Relaxed structures from a DFT study of Ta(CH3OH)(CH3O)2(NH2) adsorbed on N-terminated ε-TaN(10-11)

They can include metastable forms and reference structures, such as a clean host or a free molecule. Learned potentials proposed many of the starting structures, and made any amorphous part.

A slab (C3H12N49O3Ta49), relaxed in rev-vdW-DF2 with the first 56 atoms held:
116
Lattice="10.7408 0 0 0 10.4199 0 0 0 27.5" pbc="T T F"
N 3.712 1.023 6
N 9.083 3.628 6
N 3.712 6.233 6
N 9.083 8.838 6
Ta 5.541 0 6.553
Ta 0.17 2.605 6.553
Ta 5.541 5.21 6.553
Ta 0.17 7.815 6.553
Ta 2.224 0 6.961
N 7.594 0.559 6.961
Ta 7.594 2.605 6.961
N 2.224 3.164 6.961
Ta 2.224 5.21 6.961
N 7.594 5.769 6.961
Ta 7.594 7.815 6.961
N 2.224 8.374 6.961
Ta 9.648 0 7.369
Ta 4.277 2.605 7.369
Ta 9.648 5.21 7.369
Ta 4.277 7.815 7.369
N 0.735 1.023 7.922
N 6.106 3.628 7.922
N 0.735 6.233 7.922
N 6.106 8.838 7.922
N 5.292 1.023 8.447
N 10.662 3.628 8.447
N 5.292 6.233 8.447
N 10.662 8.838 8.447
Ta 7.12 0 9
Ta 1.75 2.605 9
Ta 7.12 5.21 9
Ta 1.75 7.815 9
Ta 3.803 0 9.408
N 9.174 0.559 9.408
Ta 9.174 2.605 9.408
N 3.803 3.164 9.408
Ta 3.803 5.21 9.408
N 9.174 5.769 9.408
Ta 9.174 7.815 9.408
N 3.803 8.374 9.408
Ta 0.486 0 9.816
Ta 5.857 2.605 9.816
Ta 0.486 5.21 9.816
Ta 5.857 7.815 9.816
N 2.315 1.023 10.369
N 7.685 3.628 10.369
N 2.315 6.233 10.369
N 7.685 8.838 10.369
N 6.872 1.023 10.894
N 1.501 3.628 10.894
N 6.872 6.233 10.894
N 1.501 8.838 10.894
Ta 8.7 0 11.447
Ta 3.33 2.605 11.447
Ta 8.7 5.21 11.447
Ta 3.33 7.815 11.447
Ta 5.384 5.205 11.84
N 0.012 5.781 11.816
N 0.015 0.558 11.864
Ta 0.02 2.598 11.863
N 5.382 3.165 11.853
Ta 0.015 7.814 11.852
N 5.391 8.363 11.861
Ta 5.394 10.405 11.85
Ta 2.075 0.007 12.262
Ta 7.441 2.603 12.27
Ta 2.062 5.2 12.261
Ta 7.448 7.82 12.287
N 3.91 1.022 12.784
N 9.268 3.622 12.814
N 3.897 6.228 12.793
N 9.27 8.842 12.81
N 3.038 3.588 13.34
N 3.06 8.827 13.319
N 8.417 0.991 13.35
N 8.392 6.203 13.361
Ta 10.361 0.002 13.939
Ta 4.965 2.619 13.922
Ta 10.319 5.223 13.87
Ta 4.981 7.821 13.937
Ta 1.536 7.798 14.236
N 1.641 0.627 14.315
Ta 1.476 2.635 14.302
N 6.981 3.166 14.3
N 1.607 5.789 14.296
N 7.017 8.405 14.342
Ta 6.86 10.413 14.276
Ta 6.891 5.174 14.385
Ta 3.727 0.033 14.591
Ta 3.712 5.219 14.602
Ta 9.051 2.581 14.659
Ta 9.121 7.785 14.681
N 0.076 8.778 15.132
N 5.368 0.982 15.169
N 5.298 6.202 15.166
N 10.727 3.676 15.27
Ta 9.463 4.955 16.464
O 7.418 5.242 16.47
H 1.355 4.722 16.573
O 8.8 2.977 16.727
N 9.232 7.089 16.852
H 6.738 2.753 17.021
H 10.018 7.666 17.171
O 0.727 5.128 17.256
H 6.29 6.705 17.437
H 1.633 7.018 17.415
H 8.425 7.334 17.435
C 7.693 2.54 17.524
H 5.727 5.028 17.647
C 6.622 5.665 17.584
H 7.784 1.452 17.664
C 1.39 6.145 18.042
H 7.728 3.043 18.505
H 7.206 5.567 18.514
H 2.31 5.718 18.464
H 0.705 6.43 18.849

A slab (C3H12N49O3Ta49), relaxed in rev-vdW-DF2 with the first 56 atoms held:
116
Lattice="10.7408 0 0 0 10.4199 0 0 0 27.5" pbc="T T F"
N 3.712 1.023 6
N 9.083 3.628 6
N 3.712 6.233 6
N 9.083 8.838 6
Ta 5.541 0 6.553
Ta 0.17 2.605 6.553
Ta 5.541 5.21 6.553
Ta 0.17 7.815 6.553
Ta 2.224 0 6.961
N 7.594 0.559 6.961
Ta 7.594 2.605 6.961
N 2.224 3.164 6.961
Ta 2.224 5.21 6.961
N 7.594 5.769 6.961
Ta 7.594 7.815 6.961
N 2.224 8.374 6.961
Ta 9.648 0 7.369
Ta 4.277 2.605 7.369
Ta 9.648 5.21 7.369
Ta 4.277 7.815 7.369
N 0.735 1.023 7.922
N 6.106 3.628 7.922
N 0.735 6.233 7.922
N 6.106 8.838 7.922
N 5.292 1.023 8.447
N 10.662 3.628 8.447
N 5.292 6.233 8.447
N 10.662 8.838 8.447
Ta 7.12 0 9
Ta 1.75 2.605 9
Ta 7.12 5.21 9
Ta 1.75 7.815 9
Ta 3.803 0 9.408
N 9.174 0.559 9.408
Ta 9.174 2.605 9.408
N 3.803 3.164 9.408
Ta 3.803 5.21 9.408
N 9.174 5.769 9.408
Ta 9.174 7.815 9.408
N 3.803 8.374 9.408
Ta 0.486 0 9.816
Ta 5.857 2.605 9.816
Ta 0.486 5.21 9.816
Ta 5.857 7.815 9.816
N 2.315 1.023 10.369
N 7.685 3.628 10.369
N 2.315 6.233 10.369
N 7.685 8.838 10.369
N 6.872 1.023 10.894
N 1.501 3.628 10.894
N 6.872 6.233 10.894
N 1.501 8.838 10.894
Ta 8.7 0 11.447
Ta 3.33 2.605 11.447
Ta 8.7 5.21 11.447
Ta 3.33 7.815 11.447
Ta 5.386 5.207 11.844
N 0.016 5.782 11.816
N 0.013 0.548 11.869
Ta 0.022 2.591 11.86
N 5.384 3.169 11.86
Ta 0.01 7.815 11.856
N 5.388 8.369 11.856
Ta 5.392 10.411 11.851
Ta 2.07 0.004 12.263
Ta 7.441 2.607 12.271
Ta 2.07 5.201 12.26
Ta 7.453 7.819 12.284
N 3.905 1.025 12.788
N 9.275 3.62 12.801
N 3.906 6.234 12.792
N 9.261 8.833 12.827
N 3.035 3.589 13.338
N 8.398 6.198 13.316
N 3.052 8.825 13.33
N 8.422 0.992 13.359
Ta 4.969 2.634 13.923
Ta 10.332 5.208 13.854
Ta 4.994 7.825 13.94
Ta 10.364 10.4 13.945
Ta 1.504 7.804 14.239
N 1.631 0.618 14.318
Ta 1.467 2.636 14.3
N 6.995 3.175 14.301
N 1.626 5.793 14.301
N 7.008 8.412 14.332
Ta 6.851 10.419 14.27
Ta 6.965 5.202 14.463
Ta 3.72 0.04 14.59
Ta 3.736 5.24 14.597
Ta 9.052 2.598 14.665
Ta 9.064 7.679 14.726
N 0.034 8.743 15.146
N 5.36 0.98 15.168
N 5.31 6.227 15.178
N 0.005 3.707 15.265
Ta 9.231 5.021 16.399
O 7.209 4.962 16.598
O 8.782 2.92 16.727
H 1.04 4.756 16.694
N 8.966 7.159 16.853
H 6.229 3.158 17.006
H 1.276 7.17 17.246
H 8.028 7.274 17.259
C 6.383 4.154 17.444
O 0.475 5.225 17.371
H 9.621 7.706 17.422
H 10.576 2.174 17.52
H 5.413 4.667 17.547
H 9.127 1.14 17.724
C 9.491 2.179 17.723
C 1.173 6.344 17.967
H 2.165 6.008 18.299
H 6.855 4.058 18.436
H 9.306 2.634 18.713
H 0.584 6.67 18.833

A slab (C3H12N49O3Ta49), relaxed in rev-vdW-DF2 with the first 56 atoms held:
116
Lattice="10.7408 0 0 0 10.4199 0 0 0 27.5" pbc="T T F"
N 3.712 1.023 6
N 9.083 3.628 6
N 3.712 6.233 6
N 9.083 8.838 6
Ta 5.541 0 6.553
Ta 0.17 2.605 6.553
Ta 5.541 5.21 6.553
Ta 0.17 7.815 6.553
Ta 2.224 0 6.961
N 7.594 0.559 6.961
Ta 7.594 2.605 6.961
N 2.224 3.164 6.961
Ta 2.224 5.21 6.961
N 7.594 5.769 6.961
Ta 7.594 7.815 6.961
N 2.224 8.374 6.961
Ta 9.648 0 7.369
Ta 4.277 2.605 7.369
Ta 9.648 5.21 7.369
Ta 4.277 7.815 7.369
N 0.735 1.023 7.922
N 6.106 3.628 7.922
N 0.735 6.233 7.922
N 6.106 8.838 7.922
N 5.292 1.023 8.447
N 10.662 3.628 8.447
N 5.292 6.233 8.447
N 10.662 8.838 8.447
Ta 7.12 0 9
Ta 1.75 2.605 9
Ta 7.12 5.21 9
Ta 1.75 7.815 9
Ta 3.803 0 9.408
N 9.174 0.559 9.408
Ta 9.174 2.605 9.408
N 3.803 3.164 9.408
Ta 3.803 5.21 9.408
N 9.174 5.769 9.408
Ta 9.174 7.815 9.408
N 3.803 8.374 9.408
Ta 0.486 0 9.816
Ta 5.857 2.605 9.816
Ta 0.486 5.21 9.816
Ta 5.857 7.815 9.816
N 2.315 1.023 10.369
N 7.685 3.628 10.369
N 2.315 6.233 10.369
N 7.685 8.838 10.369
N 6.872 1.023 10.894
N 1.501 3.628 10.894
N 6.872 6.233 10.894
N 1.501 8.838 10.894
Ta 8.7 0 11.447
Ta 3.33 2.605 11.447
Ta 8.7 5.21 11.447
Ta 3.33 7.815 11.447
Ta 0.017 7.809 11.842
N 5.384 8.384 11.818
N 0.02 0.551 11.859
Ta 0.022 2.594 11.85
N 5.384 3.16 11.863
Ta 5.389 5.201 11.86
N 0.01 5.771 11.857
Ta 5.388 10.417 11.856
Ta 2.08 0.006 12.286
Ta 7.443 2.61 12.261
Ta 2.069 5.208 12.27
Ta 7.432 7.804 12.268
N 3.899 1.027 12.811
N 9.277 3.628 12.786
N 3.894 6.226 12.808
N 9.271 8.834 12.793
N 8.429 1.013 13.321
N 3.049 3.595 13.347
N 8.403 6.194 13.344
N 3.022 8.807 13.348
Ta 10.36 0.013 13.936
Ta 4.99 2.602 13.936
Ta 10.335 5.23 13.927
Ta 4.944 7.822 13.859
Ta 6.902 10.413 14.242
N 1.646 0.598 14.336
Ta 1.486 2.604 14.273
N 7.005 3.226 14.312
Ta 6.832 5.233 14.289
N 1.614 5.765 14.304
N 6.985 8.389 14.344
Ta 1.55 7.779 14.414
Ta 9.095 2.639 14.592
Ta 9.107 7.839 14.596
Ta 3.685 5.181 14.658
Ta 3.741 10.369 14.69
N 5.436 0.956 15.133
N 10.733 3.588 15.171
N 10.688 8.818 15.166
N 5.353 6.278 15.271
H 6.596 8.139 16.195
Ta 4.04 7.574 16.438
O 1.976 7.744 16.519
O 3.454 5.561 16.726
N 3.733 9.703 16.833
H 1.402 5.261 17.035
O 6.079 8.174 17.065
H 2.875 9.932 17.344
H 4.506 10.221 17.265
C 2.368 5.078 17.527
H 0.768 9.125 17.502
C 1.159 8.103 17.633
H 2.5 3.993 17.658
H 6.91 6.361 17.723
H 0.299 7.415 17.69
C 6.776 7.398 18.068
H 7.753 7.865 18.26
H 2.393 5.573 18.512
H 1.744 8.028 18.564
H 6.167 7.423 18.981

A slab (C3H12N49O3Ta49), relaxed in rev-vdW-DF2 with the first 56 atoms held:
116
Lattice="10.7408 0 0 0 10.4199 0 0 0 27.5" pbc="T T F"
N 3.712 1.023 6
N 9.083 3.628 6
N 3.712 6.233 6
N 9.083 8.838 6
Ta 5.541 0 6.553
Ta 0.17 2.605 6.553
Ta 5.541 5.21 6.553
Ta 0.17 7.815 6.553
Ta 2.224 0 6.961
N 7.594 0.559 6.961
Ta 7.594 2.605 6.961
N 2.224 3.164 6.961
Ta 2.224 5.21 6.961
N 7.594 5.769 6.961
Ta 7.594 7.815 6.961
N 2.224 8.374 6.961
Ta 9.648 0 7.369
Ta 4.277 2.605 7.369
Ta 9.648 5.21 7.369
Ta 4.277 7.815 7.369
N 0.735 1.023 7.922
N 6.106 3.628 7.922
N 0.735 6.233 7.922
N 6.106 8.838 7.922
N 5.292 1.023 8.447
N 10.662 3.628 8.447
N 5.292 6.233 8.447
N 10.662 8.838 8.447
Ta 7.12 0 9
Ta 1.75 2.605 9
Ta 7.12 5.21 9
Ta 1.75 7.815 9
Ta 3.803 0 9.408
N 9.174 0.559 9.408
Ta 9.174 2.605 9.408
N 3.803 3.164 9.408
Ta 3.803 5.21 9.408
N 9.174 5.769 9.408
Ta 9.174 7.815 9.408
N 3.803 8.374 9.408
Ta 0.486 0 9.816
Ta 5.857 2.605 9.816
Ta 0.486 5.21 9.816
Ta 5.857 7.815 9.816
N 2.315 1.023 10.369
N 7.685 3.628 10.369
N 2.315 6.233 10.369
N 7.685 8.838 10.369
N 6.872 1.023 10.894
N 1.501 3.628 10.894
N 6.872 6.233 10.894
N 1.501 8.838 10.894
Ta 8.7 0 11.447
Ta 3.33 2.605 11.447
Ta 8.7 5.21 11.447
Ta 3.33 7.815 11.447
Ta 0.013 7.804 11.844
N 5.388 8.383 11.822
N 0.017 0.552 11.864
Ta 0.019 2.592 11.853
N 5.383 3.161 11.871
Ta 5.386 5.204 11.866
N 0.007 5.763 11.856
Ta 5.385 10.417 11.855
Ta 2.083 0.013 12.271
Ta 7.435 2.611 12.269
Ta 2.068 5.199 12.262
Ta 7.44 7.806 12.263
N 3.894 1.019 12.819
N 9.269 3.625 12.793
N 3.895 6.239 12.805
N 9.287 8.837 12.801
N 8.415 1.007 13.336
N 8.39 6.193 13.35
N 3.053 8.828 13.295
N 3.052 3.602 13.359
Ta 10.358 0.013 13.946
Ta 4.983 2.588 13.946
Ta 10.316 5.226 13.926
Ta 4.956 7.814 13.878
N 1.631 0.594 14.313
Ta 1.487 2.6 14.272
N 6.991 3.235 14.318
Ta 6.813 5.247 14.317
N 1.589 5.774 14.272
Ta 1.558 7.789 14.256
N 7.002 8.381 14.297
Ta 6.881 10.394 14.256
Ta 9.088 2.633 14.595
Ta 9.115 7.838 14.601
Ta 3.645 5.234 14.669
Ta 3.695 10.326 14.715
N 5.402 0.931 15.141
N 10.733 3.583 15.168
N 0.045 8.771 15.188
N 5.314 6.307 15.289
Ta 3.848 7.681 16.478
H 1.172 8.524 16.743
O 3.48 9.777 16.703
N 3.22 5.618 16.778
H 7.145 7.162 17.032
H 2.266 5.376 17.055
H 3.867 5.071 17.356
H 0.333 6.41 17.392
O 1.731 7.987 17.389
H 7.184 8.856 17.645
O 5.331 7.945 17.651
H 4.845 0.514 17.767
C 6.729 7.861 17.785
C 3.808 0.153 17.853
H 3.123 1.014 17.888
C 0.845 7.093 18.093
H 0.096 7.691 18.631
H 1.445 6.529 18.816
H 6.977 7.49 18.794
H 3.69 9.968 18.763

A slab (C3H12N49O3Ta49), relaxed in rev-vdW-DF2 with the first 56 atoms held:
116
Lattice="10.7408 0 0 0 10.4199 0 0 0 27.5" pbc="T T F"
N 3.712 1.023 6
N 9.083 3.628 6
N 3.712 6.233 6
N 9.083 8.838 6
Ta 5.541 0 6.553
Ta 0.17 2.605 6.553
Ta 5.541 5.21 6.553
Ta 0.17 7.815 6.553
Ta 2.224 0 6.961
N 7.594 0.559 6.961
Ta 7.594 2.605 6.961
N 2.224 3.164 6.961
Ta 2.224 5.21 6.961
N 7.594 5.769 6.961
Ta 7.594 7.815 6.961
N 2.224 8.374 6.961
Ta 9.648 0 7.369
Ta 4.277 2.605 7.369
Ta 9.648 5.21 7.369
Ta 4.277 7.815 7.369
N 0.735 1.023 7.922
N 6.106 3.628 7.922
N 0.735 6.233 7.922
N 6.106 8.838 7.922
N 5.292 1.023 8.447
N 10.662 3.628 8.447
N 5.292 6.233 8.447
N 10.662 8.838 8.447
Ta 7.12 0 9
Ta 1.75 2.605 9
Ta 7.12 5.21 9
Ta 1.75 7.815 9
Ta 3.803 0 9.408
N 9.174 0.559 9.408
Ta 9.174 2.605 9.408
N 3.803 3.164 9.408
Ta 3.803 5.21 9.408
N 9.174 5.769 9.408
Ta 9.174 7.815 9.408
N 3.803 8.374 9.408
Ta 0.486 0 9.816
Ta 5.857 2.605 9.816
Ta 0.486 5.21 9.816
Ta 5.857 7.815 9.816
N 2.315 1.023 10.369
N 7.685 3.628 10.369
N 2.315 6.233 10.369
N 7.685 8.838 10.369
N 6.872 1.023 10.894
N 1.501 3.628 10.894
N 6.872 6.233 10.894
N 1.501 8.838 10.894
Ta 8.7 0 11.447
Ta 3.33 2.605 11.447
Ta 8.7 5.21 11.447
Ta 3.33 7.815 11.447
N 0.007 5.758 11.848
N 0.017 0.54 11.859
Ta 0.028 2.58 11.851
N 5.383 3.159 11.863
Ta 5.396 5.199 11.861
Ta 0.008 7.803 11.855
N 5.378 8.373 11.857
Ta 5.39 10.412 11.85
Ta 2.069 0.005 12.267
Ta 7.443 2.611 12.263
Ta 2.06 5.202 12.259
Ta 7.431 7.812 12.293
N 3.906 1.025 12.797
N 9.287 3.617 12.786
N 3.898 6.233 12.789
N 9.257 8.831 12.81
N 8.438 1.02 13.3
N 3.053 3.616 13.328
N 8.421 6.201 13.347
N 3.024 8.817 13.387
Ta 10.345 5.197 13.924
Ta 4.902 7.823 13.893
Ta 10.35 10.405 13.934
Ta 4.961 2.608 13.951
Ta 6.902 0.065 14.22
N 1.621 0.584 14.329
Ta 1.521 2.604 14.278
N 7.02 3.171 14.336
Ta 6.902 5.186 14.305
N 1.624 5.742 14.334
Ta 1.467 7.76 14.25
N 6.955 8.442 14.382
Ta 3.669 0.07 14.619
Ta 9.104 2.628 14.594
Ta 3.706 5.235 14.583
Ta 9.077 7.76 14.692
N 0.039 8.775 15.146
N 5.42 0.965 15.196
N 0.013 3.562 15.172
N 5.364 6.21 15.301
N 4.463 8.745 16.014
Ta 6.485 7.55 16.295
H 3.684 8.163 16.348
H 6.303 0.108 16.688
O 8.522 7.825 16.725
H 4.688 9.409 16.765
O 6.621 9.776 17.284
H 9.35 6.077 17.516
H 8.628 10.376 17.473
C 9.297 7.158 17.73
H 10.31 7.587 17.714
H 5.082 4.956 17.887
O 6.27 6.649 17.969
C 7.725 10.262 18.089
H 7.439 0.805 18.534
C 5.642 5.569 18.616
H 8.829 7.315 18.713
H 7.896 9.525 18.881
H 6.397 4.933 19.108
H 4.945 5.944 19.383
